Relaxed structures: La2AuAl7

One point defect at a time was put into La2AuAl7: La vacancy (next to 16 Al); Au vacancy; La-on-Au antisite. The perfect cell has 40 atoms. Its lattice was held, and the atoms relaxed.

La2AuAl7 (P4mm), relaxed in r2SCAN+SOC:
{"group": "P4mm", "cell": {"a": 4.369, "c": 10.992}, "sites": [["Al", "1a", 0, 0, 0.4012], ["Al", "1b", 0.5, 0.5, 0.1237], ["Al", "1b", 0.5, 0.5, 0.8915], ["Al", "2c", 0, 0.5, 0.2592], ["Al", "2c", 0, 0.5, 0.7506], ["Au", "1a", 0, 0, 0.6283], ["La", "1a", 0, 0, 0.0045], ["La", "1b", 0.5, 0.5, 0.4998]]}

A neutral La vacancy (next to 16 Al) in La2AuAl7 (P4mm), 40-atom cell, relaxed in r2SCAN:
{"group": "I4mm", "cell": {"a": 8.74, "c": 22.017}, "sites": [["Al", "2a", 0, 0, 0.2985], ["Al", "2a", 0, 0, 0.8], ["Al", "4b", 0, 0.5, 0.299], ["Al", "8c", 0.2448, 0.2448, 0.5539], ["Al", "8c", 0.2463, 0.2463, 0.4383], ["Al", "8d", 0, 0.2482, 0.6248], ["Al", "8d", 0, 0.249, 0.8711], ["Al", "8d", 0, 0.25, 0.123], ["Al", "8d", 0, 0.2503, 0.3698], ["Au", "2a", 0, 0, 0.1854], ["Au", "2a", 0, 0, 0.6876], ["Au", "4b", 0, 0.5, 0.1855], ["La", "2a", 0, 0, 0.9999], ["La", "4b", 0, 0.5, 0], ["La", "8c", 0.2496, 0.2496, 0.7502]]}

A neutral La vacancy (next to 16 Al) in La2AuAl7 (P4mm), 40-atom cell, relaxed in PBEsol:
{"group": "I4mm", "cell": {"a": 8.653, "c": 22.008}, "sites": [["Al", "2a", 0, 0, 0.2982], ["Al", "2a", 0, 0, 0.8], ["Al", "4b", 0, 0.5, 0.2985], ["Al", "8c", 0.2445, 0.2445, 0.5537], ["Al", "8c", 0.2459, 0.2459, 0.4389], ["Al", "8d", 0, 0.2487, 0.6254], ["Al", "8d", 0, 0.2496, 0.8712], ["Al", "8d", 0, 0.2502, 0.1229], ["Al", "8d", 0, 0.2508, 0.3694], ["Au", "2a", 0, 0, 0.1857], ["Au", "2a", 0, 0, 0.6881], ["Au", "4b", 0, 0.5, 0.1861], ["La", "2a", 0, 0, 0.9993], ["La", "4b", 0, 0.5, 0.4993], ["La", "8c", 0.2496, 0.2496, 0.75]]}

A neutral La vacancy (next to 16 Al) in La2AuAl7 (P4mm), 40-atom cell, relaxed in r2SCAN+SOC:
{"group": "I4mm", "cell": {"a": 8.738, "c": 21.985}, "sites": [["Al", "2a", 0, 0, 0.2982], ["Al", "2a", 0, 0, 0.7998], ["Al", "4b", 0, 0.5, 0.2986], ["Al", "8c", 0.2447, 0.2447, 0.5541], ["Al", "8c", 0.2463, 0.2463, 0.4383], ["Al", "8d", 0, 0.2481, 0.6251], ["Al", "8d", 0, 0.2491, 0.871], ["Al", "8d", 0, 0.2501, 0.1233], ["Al", "8d", 0, 0.2503, 0.3697], ["Au", "2a", 0, 0, 0.1851], ["Au", "2a", 0, 0, 0.6875], ["Au", "4b", 0, 0.5, 0.1853], ["La", "2a", 0, 0, 0.0002], ["La", "4b", 0, 0.5, 0.0002], ["La", "8c", 0.2496, 0.2496, 0.75]]}

A neutral Au vacancy in La2AuAl7 (P4mm), 40-atom cell, relaxed in r2SCAN:
{"group": "I4mm", "cell": {"a": 8.74, "c": 22.017}, "sites": [["Al", "2a", 0, 0, 0.2904], ["Al", "2a", 0, 0, 0.7993], ["Al", "4b", 0, 0.5, 0.299], ["Al", "8c", 0.2458, 0.2458, 0.0555], ["Al", "8c", 0.2494, 0.2494, 0.4385], ["Al", "8d", 0, 0.2339, 0.1295], ["Al", "8d", 0, 0.2458, 0.3691], ["Al", "8d", 0, 0.2499, 0.6232], ["Al", "8d", 0, 0.2514, 0.8702], ["Au", "2a", 0, 0, 0.685], ["Au", "4b", 0, 0.5, 0.1845], ["La", "2a", 0, 0, 0.4968], ["La", "2a", 0, 0, 0.9952], ["La", "4b", 0, 0.5, 0.4993], ["La", "8c", 0.248, 0.248, 0.7501]]}

A neutral Au vacancy in La2AuAl7 (P4mm), 40-atom cell, relaxed in PBEsol:
{"group": "I4mm", "cell": {"a": 8.653, "c": 22.008}, "sites": [["Al", "2a", 0, 0, 0.2753], ["Al", "2a", 0, 0, 0.7999], ["Al", "4b", 0, 0.5, 0.2992], ["Al", "8c", 0.2445, 0.2445, 0.0558], ["Al", "8c", 0.2468, 0.2468, 0.4391], ["Al", "8d", 0, 0.2312, 0.1324], ["Al", "8d", 0, 0.2383, 0.3664], ["Al", "8d", 0, 0.2503, 0.6235], ["Al", "8d", 0, 0.2516, 0.8711], ["Au", "2a", 0, 0, 0.6858], ["Au", "4b", 0, 0.5, 0.1853], ["La", "2a", 0, 0, 0.4983], ["La", "2a", 0, 0, 0.9956], ["La", "4b", 0, 0.5, 0.4993], ["La", "8c", 0.2458, 0.2458, 0.7502]]}

A neutral Au vacancy in La2AuAl7 (P4mm), 40-atom cell, relaxed in r2SCAN+SOC:
{"group": "I4mm", "cell": {"a": 8.738, "c": 21.985}, "sites": [["Al", "2a", 0, 0, 0.2897], ["Al", "2a", 0, 0, 0.799], ["Al", "4b", 0, 0.5, 0.2988], ["Al", "8c", 0.2458, 0.2458, 0.0556], ["Al", "8c", 0.2493, 0.2493, 0.4384], ["Al", "8d", 0, 0.2343, 0.1297], ["Al", "8d", 0, 0.2455, 0.369], ["Al", "8d", 0, 0.25, 0.6235], ["Al", "8d", 0, 0.2513, 0.8702], ["Au", "2a", 0, 0, 0.6847], ["Au", "4b", 0, 0.5, 0.1844], ["La", "2a", 0, 0, 0.497], ["La", "2a", 0, 0, 0.9954], ["La", "4b", 0, 0.5, 0.4995], ["La", "8c", 0.2477, 0.2477, 0.75]]}
